Relaxed surfaces of La3YO6 (Ia-3)

Miller indices refer to the conventional cell with roughly a = 11.2 Å. A slab's termination, or an adsorbate's site, needn't be the most stable one. Unless it was free, the lattice is the bulk crystal's, which may come from another functional.

A (111) slab (48 La, 96 O and 16 Y atoms), relaxed in r2SCAN:
160
Lattice="15.7868 0 0 7.8934 13.6718 0 0 0 27.4421" pbc="T T F"
O 6.061 3.542 7.916
O 9.689 3.478 7.916
O 7.93 6.651 7.916
O 8.045 0.021 8.211
O 3.889 6.695 8.211
O 11.747 6.957 8.211
O 17.785 3.752 8.448
O 16.012 6.765 8.388
O 10.143 10.066 8.448
O 13.639 10.095 8.388
O 17.71 10.484 8.388
O 19.432 13.526 8.448
La 6.194 1.375 8.71
Y 7.893 4.557 8.729
La 11.5 4.677 8.71
La 5.987 7.621 8.71
La 13.842 7.719 8.675
La 17.968 8.128 8.675
La 15.55 11.497 8.675
La 9.816 1.39 8.958
La 4.189 4.476 8.958
La 9.675 7.806 8.958
La 13.452 0.941 9.139
La 1.982 1.552 9.139
Y 15.869 4.636 9.077
La 8.246 11.179 9.139
Y 11.867 11.282 9.077
Y 19.624 11.425 9.077
O 15.471 2.293 9.373
O 21.852 12.252 9.373
O 10.037 12.798 9.373
O 13.758 5.33 9.58
O 20.079 9.25 9.58
O 13.524 12.764 9.58
O 4.176 2.07 9.828
O 11.907 2.581 9.828
O 7.598 9.021 9.828
O 7.786 2.474 9.968
O 9.751 5.505 9.968
O 6.143 5.692 9.968
O 17.555 8.041 11.007
O 13.973 8.12 11.007
O 15.832 11.183 11.007
O 16.099 4.631 11.248
O 11.748 11.086 11.248
O 19.514 11.627 11.248
O 10.071 0.902 11.452
O 13.618 0.895 11.472
O 1.86 1.431 11.472
O 3.64 4.499 11.452
O 9.97 8.27 11.452
O 8.203 11.346 11.472
La 15.477 2.391 11.913
La 14.035 5.831 11.907
La 19.506 9.24 11.907
La 21.765 12.208 11.913
La 13.819 12.273 11.907
La 10.119 12.745 11.913
Y 3.972 2.34 12.09
Y 11.775 2.27 12.09
Y 7.934 9.062 12.09
Y 15.787 9.115 12.084
La 8.14 2.149 12.284
La 5.684 5.548 12.284
La 9.856 5.975 12.284
La 17.8 5.991 12.315
La 12.075 8.933 12.315
La 17.486 12.42 12.315
O 6 3.189 12.674
O 10.025 3.602 12.674
O 7.655 6.881 12.674
O 4.231 0.103 12.766
O 13.582 3.613 12.766
O 5.867 9.956 12.766
O 12.096 6.608 13.042
O 19.803 7.171 13.042
O 15.462 13.564 13.042
O 15.733 7.08 13.188
O 17.576 10.086 13.188
O 14.052 10.178 13.188
O 15.84 2.035 14.254
O 9.629 12.608 14.254
O 21.892 12.701 14.254
O 11.771 1.943 14.4
O 3.691 2.506 14.4
O 8.218 9.222 14.4
O 17.991 5.502 14.676
O 11.556 9.012 14.676
O 17.813 12.83 14.676
O 8.132 2.234 14.768
O 5.762 5.513 14.768
O 9.787 5.925 14.768
La 3.712 0.181 15.127
La 13.774 3.124 15.127
La 6.194 10.367 15.127
La 5.931 3.139 15.158
La 10.102 3.567 15.158
La 7.646 6.965 15.158
Y 0 0 15.358
Y 7.853 0.052 15.352
Y 4.012 6.845 15.352
Y 11.815 6.775 15.352
La 17.538 3.284 15.535
La 16.097 6.724 15.529
La 13.561 10.041 15.529
La 9.861 10.513 15.535
La 17.702 10.578 15.529
La 19.961 13.547 15.535
O 5.817 0.844 15.99
O 12.147 4.615 15.99
O 13.927 7.683 15.97
O 5.716 8.212 15.99
O 17.956 8.22 15.97
O 15.477 11.441 15.97
O 15.474 4.484 16.195
O 19.953 11.159 16.195
O 11.933 11.7 16.195
O 1.814 0.995 16.435
O 14.018 1.074 16.435
O 7.848 11.603 16.435
O 9.643 3.422 17.474
O 6.036 3.609 17.474
O 8.001 6.64 17.474
O 8.189 0.094 17.614
O 3.88 6.533 17.614
O 11.611 7.045 17.614
O 17.816 3.785 17.862
O 10.156 10.022 17.862
O 19.388 13.537 17.862
O 16.102 6.821 18.069
O 13.643 9.988 18.069
O 17.615 10.535 18.069
La 13.804 7.563 18.303
La 18.122 8.174 18.303
La 15.434 11.607 18.303
Y 15.704 4.479 18.366
Y 19.843 11.361 18.366
Y 11.813 11.504 18.366
La 6.112 1.309 18.484
La 11.598 4.639 18.484
La 5.971 7.724 18.484
La 9.8 1.494 18.732
La 4.287 4.438 18.732
Y 7.893 4.557 18.714
La 9.593 7.74 18.732
La 13.606 0.986 18.767
La 1.945 1.396 18.767
La 8.13 11.29 18.767
O 13.789 5.363 18.994
O 20.035 9.26 18.994
O 13.537 12.721 18.994
O 15.562 2.35 19.054
O 21.758 12.302 19.054
O 10.041 12.691 19.054
O 4.04 2.158 19.231
O 11.898 2.42 19.231
O 7.742 9.094 19.231
O 7.856 2.463 19.526
O 6.098 5.636 19.526
O 9.726 5.572 19.526

A (110) slab (24 La, 48 O and 8 Y atoms), relaxed in r2SCAN with the first 33 atoms held:
80
Lattice="9.6674 0 0 -3.2225 9.1145 0 0 0 30.0115" pbc="T T F"
O 4.146 2.598 12.013
O 8.744 1.96 12.133
Y 6.445 2.279 12.073
Y 0 6.836 12.073
La 3.017 4.702 12.325
O 2.299 7.048 12.319
O -0.665 9.04 12.38
O 5.78 0.911 13.828
La -0.205 3.563 13.795
O 7.012 3.611 13.889
La 3.428 1.43 14.047
La 6.65 5.987 14.047
O 5.78 8.278 13.958
O -0.567 5.93 14.135
O 4.29 5.536 14.204
O 2.155 3.474 14.265
La 3.428 7.83 14.298
O 2.299 0.107 15.713
La 6.65 2.133 15.768
O -0.567 2.238 15.774
Y 0 0 16.02
Y 3.222 4.557 16.02
O 2.155 6.619 15.96
O 4.29 2.496 16.08
O 7.012 6.876 16.266
La -0.205 6.981 16.271
O 4.146 9.007 16.326
La 3.017 1.285 17.742
O 2.155 3.579 17.835
O 4.29 5.64 17.775
O 7.012 3.185 17.905
La -0.205 3.128 17.993
La 3.017 7.685 17.993
O 5.471 4.625 7.906
La 0.326 6.658 7.975
O 2.621 6.831 7.992
O 8.421 1.772 8.145
O -1.987 7.31 8.155
Y 3.309 4.643 8.349
Y 0.026 0.043 8.395
La 6.174 2.478 8.37
O 0.943 4.584 8.498
O 3.754 2.464 8.55
La 6.367 5.877 9.665
O 1.054 1.117 9.91
La -0.225 3.155 9.974
O 0.581 7.688 9.991
O 5.445 8.141 9.955
La 3.053 7.74 10.106
O 7.091 3.631 10.226
O 3.976 5.462 10.244
La 3.443 1.028 10.322
O 5.864 0.974 10.273
O 0.654 4.623 11.743
O -2.284 6.62 11.809
La -2.997 8.98 11.896
O 0.638 0.797 18.106
O -0.586 5.489 18.124
La 6.656 5.542 18.219
O 0.682 8.201 18.176
O 7.046 0.094 19.716
O 4.155 2.106 19.711
La 3.415 4.452 19.734
Y 6.437 2.277 20.021
O 2.305 6.534 20.034
Y 0.042 6.839 20.006
O -2.286 7.091 19.966
La 9.463 0.104 20.297
O 8.737 2.514 20.262
O 5.814 4.498 20.37
O 0.585 8.366 21.48
O 2.385 3.662 21.704
O -0.671 5.398 21.652
La 2.959 8.215 21.657
La 6.751 5.952 21.841
O 1.068 1.143 21.909
La 3.445 1.446 21.857
O 5.238 7.621 21.909
O 5.843 1.396 22.001
La 0.241 3.306 22.077

A (111) slab (72 La, 144 O and 24 Y atoms), relaxed in r2SCAN with the first 80 atoms held:
240
Lattice="15.7868 0 0 7.8934 13.6718 0 0 0 33.8871" pbc="T T F"
O 15.847 2.062 14.265
O 9.649 12.589 14.265
O 21.865 12.693 14.265
O 11.78 1.96 14.409
O 3.7 2.49 14.409
O 8.2 9.222 14.409
O 17.978 5.469 14.667
O 11.534 9.04 14.667
O 17.849 12.835 14.667
O 8.14 2.238 14.765
O 5.762 5.503 14.765
O 9.778 5.93 14.765
La 3.695 0.145 15.127
La 5.92 3.128 15.127
La 13.813 3.128 15.127
La 10.118 3.563 15.127
La 7.642 6.981 15.127
La 6.172 10.399 15.127
Y 0 0 15.332
Y 7.893 0 15.332
Y 3.947 6.836 15.332
Y 11.84 6.836 15.332
La 17.509 3.273 15.538
La 16.038 6.691 15.538
La 13.562 10.109 15.538
La 9.867 10.544 15.538
La 17.76 10.544 15.538
La 19.985 13.527 15.538
O 13.902 7.742 15.899
O 17.918 8.168 15.899
O 15.541 11.433 15.899
O 5.832 0.836 15.998
O 12.147 4.632 15.998
O 5.702 8.203 15.998
O 15.48 4.45 16.255
O 19.98 11.181 16.255
O 11.9 11.712 16.255
O 1.815 0.979 16.4
O 14.032 1.083 16.4
O 7.833 11.61 16.4
O 9.649 3.474 17.487
O 6.078 3.579 17.487
O 7.954 6.619 17.487
O 8.2 0.107 17.632
O 3.886 6.517 17.632
O 11.594 7.048 17.632
O 17.849 3.721 17.89
O 10.085 10.026 17.89
O 19.427 13.597 17.89
O 16.033 6.796 17.988
O 13.656 10.061 17.988
O 17.672 10.487 17.988
La 6.172 1.285 18.349
La 11.589 4.702 18.349
La 5.92 7.685 18.349
La 13.813 7.685 18.349
La 18.012 8.12 18.349
La 15.535 11.538 18.349
Y 7.893 4.557 18.555
Y 15.787 4.557 18.555
Y 11.84 11.393 18.555
Y 19.734 11.393 18.555
La 13.562 0.994 18.76
La 1.973 1.43 18.76
La 9.867 1.43 18.76
La 4.198 4.412 18.76
La 9.615 7.83 18.76
La 8.145 11.248 18.76
O 15.541 2.319 19.122
O 21.795 12.299 19.122
O 10.025 12.726 19.122
O 13.725 5.394 19.22
O 20.04 9.189 19.22
O 13.595 12.76 19.22
O 4.193 2.067 19.478
O 11.9 2.598 19.478
O 7.587 9.007 19.478
O 7.833 2.496 19.622
O 9.709 5.536 19.622
O 6.138 5.64 19.622
O 6.062 3.543 7.92
O 9.688 3.479 7.92
O 7.931 6.65 7.92
O 8.05 0.023 8.211
O 3.889 6.689 8.211
O 11.742 6.96 8.211
O 17.786 3.747 8.438
O 16.012 6.763 8.369
O 10.138 10.067 8.438
O 13.638 10.095 8.369
O 17.711 10.485 8.369
O 19.436 13.53 8.438
La 6.196 1.374 8.711
Y 7.893 4.557 8.734
La 11.499 4.679 8.711
La 5.985 7.619 8.711
La 13.842 7.721 8.663
La 17.966 8.127 8.663
La 15.552 11.495 8.663
La 9.82 1.39 8.961
La 4.187 4.473 8.961
La 9.673 7.809 8.961
La 13.453 0.943 9.134
La 1.984 1.55 9.134
Y 15.869 4.638 9.059
La 8.244 11.179 9.134
Y 11.869 11.282 9.059
Y 19.623 11.424 9.059
O 15.472 2.292 9.368
O 21.853 12.254 9.368
O 10.035 12.798 9.368
O 13.759 5.328 9.559
O 20.08 9.251 9.559
O 13.522 12.764 9.559
O 4.174 2.064 9.83
O 11.912 2.583 9.83
O 7.594 9.025 9.83
O 7.788 2.472 9.973
O 9.752 5.508 9.973
O 6.141 5.691 9.973
O 17.555 8.037 10.991
O 13.97 8.122 10.991
O 15.836 11.184 10.991
O 16.096 4.63 11.228
O 11.748 11.089 11.228
O 19.516 11.625 11.228
O 10.08 0.903 11.455
O 13.625 0.896 11.472
O 1.857 1.424 11.472
O 3.636 4.491 11.455
O 9.965 8.278 11.455
O 8.199 11.352 11.472
La 15.48 2.399 11.899
La 14.032 5.836 11.891
La 19.503 9.234 11.891
La 21.756 12.206 11.899
La 13.825 12.273 11.891
La 10.125 12.738 11.899
Y 3.964 2.331 12.093
Y 11.786 2.267 12.093
Y 7.931 9.073 12.093
Y 15.787 9.115 12.085
La 8.149 2.142 12.284
La 5.674 5.543 12.284
La 9.857 5.986 12.284
La 17.784 5.989 12.311
La 12.082 8.948 12.311
La 17.495 12.407 12.311
O 5.999 3.179 12.673
O 10.034 3.605 12.673
O 7.647 6.887 12.673
O 4.228 0.092 12.76
O 13.593 3.615 12.76
O 5.859 9.964 12.76
O 12.096 6.62 13.044
O 19.793 7.165 13.044
O 15.472 13.559 13.044
O 15.724 7.063 13.153
O 17.595 10.085 13.153
O 14.042 10.195 13.153
O 17.532 8.034 20.734
O 13.979 8.144 20.734
O 15.85 11.166 20.734
O 16.102 4.67 20.843
O 11.781 11.064 20.843
O 19.478 11.609 20.843
O 10.087 0.942 21.127
O 3.665 4.465 21.127
O 9.928 8.265 21.127
O 13.646 0.952 21.215
O 1.895 1.378 21.215
O 8.139 11.342 21.215
La 15.531 2.415 21.603
La 14.078 5.822 21.576
La 19.492 9.281 21.576
La 13.79 12.24 21.576
La 21.717 12.243 21.603
La 10.113 12.686 21.603
Y 3.929 2.226 21.794
Y 11.894 2.29 21.794
Y 15.787 9.115 21.802
Y 7.856 9.156 21.794
La 8.201 2.158 21.988
La 5.662 5.491 21.988
La 9.818 6.023 21.988
La 17.749 5.956 21.996
La 12.07 8.995 21.996
La 17.541 12.393 21.996
O 4.258 0.066 22.433
O 6.037 3.133 22.415
O 10.055 3.662 22.415
O 13.601 3.654 22.433
O 7.588 6.877 22.415
O 5.822 9.951 22.433
O 12.058 6.604 22.659
O 19.825 7.14 22.659
O 15.478 13.599 22.659
O 15.738 7.045 22.896
O 17.604 10.107 22.896
O 14.019 10.192 22.896
O 15.892 2.085 23.915
O 9.646 12.538 23.915
O 21.822 12.721 23.915
O 11.768 1.975 24.057
O 3.719 2.493 24.057
O 8.193 9.204 24.057
O 18.052 5.465 24.328
O 11.494 8.978 24.328
O 17.815 12.901 24.328
O 8.208 2.266 24.519
O 5.752 5.431 24.519
O 9.721 5.975 24.519
La 5.91 3.007 24.753
La 10.227 3.614 24.753
Y 11.951 6.805 24.828
Y 19.705 6.947 24.828
La 7.543 7.05 24.753
Y 15.704 13.591 24.828
La 3.706 0.085 24.926
La 13.861 3.167 24.926
La 6.114 10.42 24.926
Y 0 0 25.153
La 17.484 3.183 25.176
La 16.021 6.734 25.224
La 13.608 10.102 25.224
La 17.731 10.508 25.224
La 9.802 10.61 25.176
La 20.075 13.55 25.176
O 5.894 0.811 25.449
O 12.138 4.699 25.449
O 5.649 8.162 25.449
O 13.863 7.744 25.518
O 17.935 8.134 25.518
O 15.562 11.466 25.518
O 15.631 4.534 25.676
O 19.832 11.269 25.676
O 11.898 11.54 25.676
O 1.831 1.014 25.967
O 13.993 1.079 25.967
O 7.856 11.579 25.967
